Relaxed structures from a DFT study of these cases:
- the reaction Zr(NMe2)2* + F* + HNMe2(g) → Zr(NMe2)3* + HF(g) at a top Zr atom (originally bonded to already come out onto the surface, 6.4 Å from its site, and has 6 F) on fluorinated monoclinic ZrO2(-111), with 18.0 F per nm²
- the reaction Zr(NMe2)3* + F* → Zr vacancy + ZrF(NMe2)3(g) at a top Zr atom (originally bonded to already come out onto the surface, 6.4 Å from its site, and has 6 F) on fluorinated monoclinic ZrO2(-111), with 18.0 F per nm²
- the reaction Zr* + 4 F* → Zr vacancy + ZrF4(g) at a top Zr atom (originally bonded to already come out onto the surface, 6.4 Å from its site, and has 6 F) on fluorinated monoclinic ZrO2(-111), with 18.0 F per nm²
- the reaction Zr* + 4 F* + 3 HNMe2(g) → Zr vacancy + ZrF(NMe2)3(g) + 3 HF(g) at a top Zr atom (originally bonded to already come out onto the surface, 6.4 Å from its site, and has 6 F) on fluorinated monoclinic ZrO2(-111), with 18.0 F per nm²
- the reaction Zr(NMe2)2* + F* + Ga(NMe2)3(g) → Zr(NMe2)3* + GaF(NMe2)2(g) at a top Zr atom (originally bonded to already come out onto the surface, 6.4 Å from its site, and has 6 F) on fluorinated monoclinic ZrO2(-111), with 18.0 F per nm²
- the reaction Zr* + 4 F* + 3 Ga(NMe2)3(g) → Zr vacancy + ZrF(NMe2)3(g) + 3 GaF(NMe2)2(g) at a top Zr atom (originally bonded to already come out onto the surface, 6.4 Å from its site, and has 6 F) on fluorinated monoclinic ZrO2(-111), with 18.0 F per nm²
- a top Zr atom (originally bonded to already come out onto the surface, 6.4 Å from its site, and has 6 F) carrying 2 NMe2 (the surface has 2 F fewer) on fluorinated monoclinic ZrO2(-111), with 18.0 F per nm²
- a top Zr atom (originally bonded to already come out onto the surface, 6.4 Å from its site, and has 6 F) carrying 3 NMe2 (the surface has 3 F fewer) on fluorinated monoclinic ZrO2(-111), with 18.0 F per nm²

They can include metastable forms and reference structures, such as a clean host or a free molecule. Learned potentials proposed many of the starting structures, and made any amorphous part.

A slab (C6F45H18N3O48Zr36), relaxed in r2SCAN+rVV10 with the first 48 atoms held:
156
Lattice="11.9703 0 0 -4.9808 11.1149 0 0 0 30" pbc="T T F"
F 9.416 1.998 6.005
F 3.769 5.708 6.004
F -1.879 9.416 6
F 6.556 1.361 6.582
F 0.907 5.067 6.582
F 7.224 8.771 6.582
F 2.499 2.951 6.812
F 8.819 6.657 6.812
F 3.168 10.36 6.813
F -0.054 2.424 6.918
F 6.268 6.127 6.92
F 0.618 9.832 6.919
F 1.662 0.015 7.116
F 7.983 3.722 7.116
F 2.332 7.427 7.116
F 10.669 0.321 7.457
F 5.018 4.027 7.457
F -0.633 7.733 7.457
Zr 9.733 2.516 7.792
Zr 4.082 6.221 7.793
Zr -1.568 9.925 7.79
O 4.276 0.652 7.855
O -1.375 4.358 7.854
O 4.945 8.062 7.856
Zr 6.382 0.217 8.083
Zr 0.73 3.923 8.081
Zr 7.05 7.628 8.082
Zr 3.832 2.529 8.253
Zr -1.818 6.235 8.253
Zr 4.502 9.94 8.254
F 8.421 0.907 8.529
F 2.77 4.612 8.528
F -2.88 8.319 8.529
Zr 0.496 0.382 8.725
Zr 6.815 4.087 8.724
Zr 1.165 7.793 8.724
F 1.828 2.098 8.913
F 8.149 5.802 8.914
F 2.499 9.507 8.915
O 5.924 2.207 8.965
O 0.273 5.912 8.964
O 6.593 9.617 8.966
O -0.662 2.122 9.224
O 5.658 5.827 9.225
O 0.008 9.533 9.225
O 8.57 3.279 9.473
O 2.92 6.984 9.473
O -2.73 10.69 9.473
O 3.841 2.938 10.214
O -1.807 6.653 10.2
O 4.522 10.407 10.2
O 1.007 3.933 10.543
O 7.338 7.629 10.546
O 6.664 0.238 10.555
O 0.23 0.312 10.82
O 6.554 4.002 10.823
O 0.899 7.707 10.845
Zr 6.201 9.438 11.148
Zr 5.548 2.03 11.16
Zr -0.104 5.737 11.166
Zr -0.256 2.359 11.284
O -1.4 4.15 11.342
Zr 6.039 6.071 11.343
O 4.915 7.867 11.25
Zr 0.413 9.773 11.349
O 4.249 0.46 11.352
Zr 8.617 3.537 11.484
Zr 2.969 7.249 11.52
Zr -2.686 10.971 11.525
O 9.757 1.75 11.618
O 4.079 5.434 11.561
O -1.571 9.157 11.587
Zr 8.464 0.148 11.811
Zr 2.821 3.845 11.821
Zr -2.845 7.566 11.773
O 1.763 1.89 12.098
O 8.098 5.561 12.102
O 2.493 9.311 12.059
O -3.98 9.411 12.318
O 7.345 1.999 12.353
O 1.683 5.664 12.363
O 4.545 2.937 12.726
O -1.189 6.609 12.679
O 5.169 10.3 12.701
F -0.208 2.731 13.385
O 6.045 6.442 13.397
O 0.522 10.101 13.39
O 3.307 7.434 13.613
F 8.813 3.718 13.698
O -2.356 11.108 13.764
O -3.286 7.444 13.921
O 8.097 0.024 13.999
O 2.453 3.714 13.954
F 0.776 7.582 14.078
Zr 7.679 5.543 14.192
Zr 2.214 9.186 14.192
Zr 1.442 1.784 14.274
O 0.203 0.183 14.374
F 0.04 5.24 14.52
Zr -3.53 9.47 14.513
Zr 2.056 5.753 14.584
Zr 7.577 2.044 14.653
O 6.536 3.89 14.677
F 6.317 8.845 14.67
O 5.672 1.454 14.834
F 9.764 1.741 14.762
Zr 4.546 3.351 14.803
Zr -1.243 6.985 14.753
Zr 5.262 10.901 14.766
O -1.531 8.982 14.881
O 4.109 5.367 14.965
Zr -0.565 10.887 15.033
Zr 4.895 7.192 15.168
F 3.282 1.659 15.316
F 4.033 9.23 15.328
F 9.379 5.549 15.445
F 6.801 6.434 15.811
F 2.514 7.403 15.825
F 1.198 9.897 15.813
F 1.013 2.408 16.076
F 1.813 4.915 16.359
F -0.348 6.977 16.446
F -3.785 9.591 16.392
F 7.86 1.991 16.53
H -0.827 3.95 16.686
F 5.484 10.886 16.65
F 4.067 3.422 16.771
F -1.045 10.789 16.863
F 4.862 7.38 17.05
C -1.05 3.879 17.751
H 10.231 3.034 17.898
H -1.583 4.796 18.045
Zr 2.15 3.527 18.112
N 0.165 3.713 18.505
H -2.951 10.86 18.733
H 0.744 0.953 18.863
N 2.698 1.737 18.926
H 4.775 2.08 18.99
H 2.828 7.104 18.961
H 4.309 0.381 19.06
H 1.309 6.203 19.077
C 1.74 0.684 19.222
N 3.045 5.015 19.166
H 4.942 5.933 19.171
H 4.963 4.172 19.349
C 4.028 1.388 19.387
C 2.335 6.252 19.448
C 4.419 5.078 19.619
C -0.06 3.647 19.937
H -0.707 2.801 20.208
H 1.675 0.492 20.303
H -0.522 4.568 20.32
H 4.094 1.417 20.484
H 0.888 3.513 20.476
H 2.302 6.457 20.527
H 4.477 5.188 20.712

A slab (C6F45H18N3O48Zr36), relaxed in r2SCAN+rVV10 with the first 48 atoms held:
156
Lattice="11.9703 0 0 -4.9808 11.1149 0 0 0 30" pbc="T T F"
F 9.416 1.998 6.005
F 3.769 5.708 6.004
F -1.879 9.416 6
F 6.556 1.361 6.582
F 0.907 5.067 6.582
F 7.224 8.771 6.582
F 2.499 2.951 6.812
F 8.819 6.657 6.812
F 3.168 10.36 6.813
F -0.054 2.424 6.918
F 6.268 6.127 6.92
F 0.618 9.832 6.919
F 1.662 0.015 7.116
F 7.983 3.722 7.116
F 2.332 7.427 7.116
F 10.669 0.321 7.457
F 5.018 4.027 7.457
F -0.633 7.733 7.457
Zr 9.733 2.516 7.792
Zr 4.082 6.221 7.793
Zr -1.568 9.925 7.79
O 4.276 0.652 7.855
O -1.375 4.358 7.854
O 4.945 8.062 7.856
Zr 6.382 0.217 8.083
Zr 0.73 3.923 8.081
Zr 7.05 7.628 8.082
Zr 3.832 2.529 8.253
Zr -1.818 6.235 8.253
Zr 4.502 9.94 8.254
F 8.421 0.907 8.529
F 2.77 4.612 8.528
F -2.88 8.319 8.529
Zr 0.496 0.382 8.725
Zr 6.815 4.087 8.724
Zr 1.165 7.793 8.724
F 1.828 2.098 8.913
F 8.149 5.802 8.914
F 2.499 9.507 8.915
O 5.924 2.207 8.965
O 0.273 5.912 8.964
O 6.593 9.617 8.966
O -0.662 2.122 9.224
O 5.658 5.827 9.225
O 0.008 9.533 9.225
O 8.57 3.279 9.473
O 2.92 6.984 9.473
O -2.73 10.69 9.473
O 3.852 2.969 10.187
O -1.809 6.674 10.215
O 4.536 10.399 10.198
O 6.666 0.231 10.537
O 1.009 3.949 10.528
O 7.353 7.625 10.6
O 0.232 0.307 10.82
O 6.555 4.011 10.829
O 0.905 7.714 10.837
Zr 5.561 2.02 11.141
Zr -0.128 5.751 11.16
Zr 6.221 9.436 11.165
O 4.24 0.456 11.288
Zr -0.263 2.363 11.281
O -1.404 4.157 11.281
O 4.924 7.856 11.254
Zr 0.402 9.774 11.336
Zr 6.063 6.063 11.418
Zr 8.61 3.562 11.487
Zr 2.99 7.267 11.493
Zr -2.684 10.987 11.531
O 9.776 1.753 11.634
O 4.087 5.437 11.64
O -1.572 9.161 11.622
Zr 8.484 0.159 11.785
Zr 2.798 3.833 11.76
Zr -2.842 7.554 11.837
O 2.503 9.31 12.039
O 1.739 1.908 12.092
O 8.124 5.571 12.146
O 7.367 1.979 12.309
O 1.676 5.699 12.36
O -3.964 9.43 12.35
O 4.425 2.84 12.64
O -1.143 6.584 12.728
O 5.173 10.27 12.71
F -0.193 2.849 13.355
O 0.52 10.136 13.363
O 6.104 6.525 13.459
F 8.93 3.689 13.622
O 3.305 7.433 13.645
O 2.639 0.087 13.815
O 8.126 0.058 13.944
O 2.468 3.773 13.936
O 6.437 3.902 14.003
O -3.249 7.468 13.993
F 0.808 7.64 14.125
Zr 2.219 9.276 14.136
O 0.175 0.238 14.331
Zr 1.413 1.855 14.306
Zr 7.741 5.448 14.294
Zr 2.151 5.798 14.446
Zr -3.52 9.528 14.529
O 5.655 1.461 14.593
Zr 7.566 2.123 14.584
Zr 4.586 3.361 14.646
Zr -1.195 7.089 14.81
F 6.355 8.883 14.77
Zr 5.249 10.925 14.777
F 9.726 1.76 14.869
F 0.243 5.354 14.906
O -1.517 9.077 14.899
Zr -0.554 10.972 15.043
O 4.097 5.334 15.098
Zr 4.942 7.184 15.169
F 3.999 9.208 15.307
F 3.264 1.839 15.44
F -2.42 5.545 15.359
F 1.202 9.904 15.775
F 0.755 2.573 15.943
F 7.928 3.761 15.912
F 6.776 6.277 15.875
F 2.496 7.135 15.944
F 7.579 1.333 16.412
F -3.703 9.831 16.397
F 5.395 3.235 16.509
F -0.573 7.148 16.614
F 5.471 10.838 16.656
F -0.883 10.996 16.911
F 4.993 7.556 17.024
H -1.311 3.778 17.437
H 9.319 4.897 17.732
Zr 7.118 2.942 18.105
C 9.917 4.101 18.182
H 2.671 11.082 18.31
H 4.344 3.981 18.536
H 4.585 5.737 18.46
H 10.641 1.571 18.596
N 9.081 2.999 18.622
H 1.03 10.48 18.591
N 6.317 4.617 18.943
C 6.797 0.021 18.985
H -1.508 4.543 19.027
C 4.878 4.821 18.987
H 6.794 6.676 19.012
N 6.315 1.387 19.132
C 9.871 1.969 19.271
H 8.086 5.579 19.549
C 7.009 5.742 19.547
H 9.239 1.141 19.593
H 4.345 0.837 19.654
C 5.184 1.43 20.041
H 4.529 4.914 20.025
H 2.133 10.733 19.957
H 10.379 2.37 20.158
H 4.846 2.453 20.197
H 6.691 5.881 20.59
H 5.458 1.016 21.021

A slab (C6F45H18N3O48Zr36), relaxed in r2SCAN+rVV10 with the first 48 atoms held:
156
Lattice="11.9703 0 0 -4.9808 11.1149 0 0 0 30" pbc="T T F"
F 9.416 1.998 6.005
F 3.769 5.708 6.004
F -1.879 9.416 6
F 6.556 1.361 6.582
F 0.907 5.067 6.582
F 7.224 8.771 6.582
F 2.499 2.951 6.812
F 8.819 6.657 6.812
F 3.168 10.36 6.813
F -0.054 2.424 6.918
F 6.268 6.127 6.92
F 0.618 9.832 6.919
F 1.662 0.015 7.116
F 7.983 3.722 7.116
F 2.332 7.427 7.116
F 10.669 0.321 7.457
F 5.018 4.027 7.457
F -0.633 7.733 7.457
Zr 9.733 2.516 7.792
Zr 4.082 6.221 7.793
Zr -1.568 9.925 7.79
O 4.276 0.652 7.855
O -1.375 4.358 7.854
O 4.945 8.062 7.856
Zr 6.382 0.217 8.083
Zr 0.73 3.923 8.081
Zr 7.05 7.628 8.082
Zr 3.832 2.529 8.253
Zr -1.818 6.235 8.253
Zr 4.502 9.94 8.254
F 8.421 0.907 8.529
F 2.77 4.612 8.528
F -2.88 8.319 8.529
Zr 0.496 0.382 8.725
Zr 6.815 4.087 8.724
Zr 1.165 7.793 8.724
F 1.828 2.098 8.913
F 8.149 5.802 8.914
F 2.499 9.507 8.915
O 5.924 2.207 8.965
O 0.273 5.912 8.964
O 6.593 9.617 8.966
O -0.662 2.122 9.224
O 5.658 5.827 9.225
O 0.008 9.533 9.225
O 8.57 3.279 9.473
O 2.92 6.984 9.473
O -2.73 10.69 9.473
O 3.842 2.953 10.199
O -1.815 6.648 10.215
O 4.532 10.392 10.201
O 6.672 0.234 10.537
O 0.999 3.951 10.531
O 7.347 7.632 10.589
O 0.226 0.301 10.833
O 6.555 4.007 10.821
O 0.899 7.707 10.84
Zr 5.548 2.021 11.138
Zr -0.131 5.747 11.161
Zr 6.237 9.439 11.171
O 4.246 0.467 11.288
Zr -0.258 2.359 11.287
O -1.402 4.142 11.34
O 4.916 7.874 11.271
Zr 0.39 9.782 11.341
Zr 6.039 6.069 11.363
Zr 8.616 3.54 11.487
Zr 2.979 7.264 11.497
O 9.754 1.742 11.619
O 4.06 5.45 11.574
O -1.571 9.15 11.577
Zr -2.692 10.979 11.565
Zr 8.471 0.143 11.774
Zr 2.801 3.832 11.782
Zr -2.833 7.575 11.83
O 1.733 1.926 12.087
O 8.097 5.553 12.115
O 2.476 9.306 12.052
O 7.348 1.988 12.327
O 1.667 5.682 12.367
O -3.965 9.407 12.387
O 4.537 2.976 12.667
O -1.156 6.562 12.735
O 5.164 10.299 12.703
F -0.253 2.677 13.391
O 6.022 6.412 13.42
O 0.472 10.126 13.381
O 2.69 0.087 13.659
F 8.86 3.669 13.689
O 3.264 7.413 13.656
O 2.443 3.741 13.933
O -3.256 7.427 13.932
O 8.087 0.008 13.958
F 0.766 7.581 14.144
Zr 2.147 9.232 14.146
Zr 7.705 5.535 14.195
Zr 1.424 1.758 14.319
O 0.183 0.137 14.384
O 6.563 3.848 14.518
Zr 2.105 5.759 14.45
O 5.612 1.4 14.56
Zr 7.507 1.998 14.566
F 6.249 8.817 14.632
Zr 4.569 3.344 14.714
Zr -3.538 9.483 14.673
Zr -1.256 7.007 14.834
O -1.481 8.999 14.841
Zr 5.236 10.855 14.759
F 0.181 5.291 14.882
F 9.636 1.674 15.015
O 4.059 5.311 15.093
Zr -0.664 10.918 15.091
Zr 4.886 7.164 15.214
F 3.934 9.19 15.345
F 3.267 1.845 15.391
F 9.389 5.503 15.456
F 6.714 6.276 15.827
F 1.114 9.812 15.79
F 0.771 2.527 15.935
F 2.464 7.092 15.953
F -2.683 10.86 16.037
F -3.813 8.548 16.319
F 7.426 1.768 16.523
F -0.56 7.106 16.608
F 5.648 10.637 16.605
F 5.046 3.156 16.678
F 4.71 0.413 16.949
F 4.891 7.451 17.077
H 3.155 10.018 17.929
H 8.697 0.569 18.178
H 7.286 5.338 18.215
Zr 5.848 1.839 18.383
H 5.586 4.879 18.395
C 3.165 10.862 18.636
H 3.235 0.175 18.746
H 2.1 1.514 18.941
H 9.048 3.777 18.924
C 6.574 4.8 18.856
H 1.029 9.301 18.924
N 6.804 0.147 19.01
N 6.964 3.415 19.044
C 2.995 1.037 19.366
N 4.104 1.973 19.438
H 3.739 10.53 19.512
C 8.302 3.322 19.594
C 1.111 10.152 19.617
H 8.58 2.282 19.764
H 6.536 5.337 19.814
H 2.876 3.645 19.865
H 0.105 10.45 19.915
C 3.748 3.109 20.269
H 2.725 0.672 20.367
H 4.578 3.81 20.351
H 1.632 9.794 20.516
H 8.37 3.847 20.556
H 3.484 2.783 21.285

A slab (C6F45H18N3O48Zr36), relaxed in r2SCAN+rVV10 with the first 48 atoms held:
156
Lattice="11.9703 0 0 -4.9808 11.1149 0 0 0 30" pbc="T T F"
F 9.416 1.998 6.005
F 3.769 5.708 6.004
F -1.879 9.416 6
F 6.556 1.361 6.582
F 0.907 5.067 6.582
F 7.224 8.771 6.582
F 2.499 2.951 6.812
F 8.819 6.657 6.812
F 3.168 10.36 6.813
F -0.054 2.424 6.918
F 6.268 6.127 6.92
F 0.618 9.832 6.919
F 1.662 0.015 7.116
F 7.983 3.722 7.116
F 2.332 7.427 7.116
F 10.669 0.321 7.457
F 5.018 4.027 7.457
F -0.633 7.733 7.457
Zr 9.733 2.516 7.792
Zr 4.082 6.221 7.793
Zr -1.568 9.925 7.79
O 4.276 0.652 7.855
O -1.375 4.358 7.854
O 4.945 8.062 7.856
Zr 6.382 0.217 8.083
Zr 0.73 3.923 8.081
Zr 7.05 7.628 8.082
Zr 3.832 2.529 8.253
Zr -1.818 6.235 8.253
Zr 4.502 9.94 8.254
F 8.421 0.907 8.529
F 2.77 4.612 8.528
F -2.88 8.319 8.529
Zr 0.496 0.382 8.725
Zr 6.815 4.087 8.724
Zr 1.165 7.793 8.724
F 1.828 2.098 8.913
F 8.149 5.802 8.914
F 2.499 9.507 8.915
O 5.924 2.207 8.965
O 0.273 5.912 8.964
O 6.593 9.617 8.966
O -0.662 2.122 9.224
O 5.658 5.827 9.225
O 0.008 9.533 9.225
O 8.57 3.279 9.473
O 2.92 6.984 9.473
O -2.73 10.69 9.473
O 3.842 2.953 10.199
O -1.815 6.647 10.215
O 4.532 10.392 10.201
O 6.672 0.234 10.538
O 0.999 3.95 10.531
O 7.347 7.633 10.591
O 0.227 0.301 10.833
O 6.555 4.007 10.822
O 0.899 7.706 10.84
Zr 5.547 2.021 11.139
Zr -0.131 5.747 11.16
Zr 6.236 9.44 11.173
O 4.245 0.468 11.289
Zr -0.258 2.359 11.286
O -1.401 4.143 11.342
O 4.916 7.874 11.272
Zr 0.39 9.782 11.339
Zr 6.039 6.07 11.364
Zr 8.616 3.541 11.488
Zr 2.979 7.262 11.497
O 9.753 1.743 11.615
O 4.06 5.449 11.575
O -1.573 9.15 11.575
Zr -2.692 10.979 11.565
Zr 8.473 0.142 11.775
Zr 2.802 3.831 11.784
Zr -2.834 7.575 11.831
O 2.476 9.306 12.049
O 1.732 1.925 12.088
O 8.095 5.555 12.117
O 7.349 1.987 12.327
O 1.668 5.68 12.367
O -3.966 9.41 12.391
O 4.537 2.975 12.668
O -1.156 6.564 12.733
O 5.167 10.301 12.706
F -0.255 2.67 13.391
O 6.021 6.415 13.421
O 0.47 10.124 13.377
O 2.686 0.087 13.662
F 8.858 3.674 13.687
O 3.263 7.411 13.656
O 2.444 3.739 13.935
O -3.258 7.427 13.933
O 8.086 0.004 13.956
F 0.769 7.578 14.143
Zr 2.148 9.23 14.141
Zr 7.702 5.538 14.198
Zr 1.423 1.76 14.32
O 0.184 0.134 14.417
O 6.563 3.846 14.519
Zr 2.106 5.756 14.451
O 5.612 1.396 14.556
Zr 7.509 1.997 14.56
Zr 4.569 3.341 14.721
F 6.244 8.823 14.651
Zr -3.535 9.482 14.677
Zr -1.253 7.005 14.832
O -1.478 8.997 14.829
Zr 5.23 10.855 14.77
F 0.181 5.289 14.882
F 9.641 1.682 14.985
O 4.059 5.308 15.096
Zr -0.662 10.915 15.085
Zr 4.88 7.164 15.224
F 3.924 9.188 15.349
F 3.268 1.838 15.395
F 9.394 5.505 15.45
F 6.71 6.283 15.828
F 1.105 9.801 15.782
F 0.781 2.539 15.936
F 2.469 7.084 15.956
F -2.658 10.845 16.047
F -3.807 8.548 16.324
F 7.442 1.707 16.511
F -0.556 7.111 16.605
F 5.577 10.665 16.63
F 5.063 3.135 16.675
F 4.737 0.409 16.955
H 7.754 4.12 17.107
F 4.888 7.455 17.084
C 7.83 4.313 18.18
Zr 5.881 1.762 18.357
H 8.897 4.286 18.446
H 7.47 5.338 18.353
H 1.936 9.177 18.46
H 0.296 9.811 18.643
N 7.064 3.338 18.912
H 3.849 10.586 18.94
H 2.626 3.408 19.041
N 6.808 0.086 19.069
C 1.303 9.848 19.06
H 4.251 4.099 19.21
H 2.341 0.943 19.377
N 4.167 2.009 19.429
C 8.177 0.1 19.561
H 8.58 1.114 19.552
C 3.578 3.324 19.587
H -1.213 11.098 19.803
C 3.298 0.961 19.919
H 1.262 9.432 20.077
C 7.101 3.571 20.345
H 3.369 3.547 20.643
H 6.702 4.561 20.608
H 3.253 10.83 20.59
H 8.127 3.508 20.735
H 6.503 2.821 20.874
H 3.07 1.095 20.986
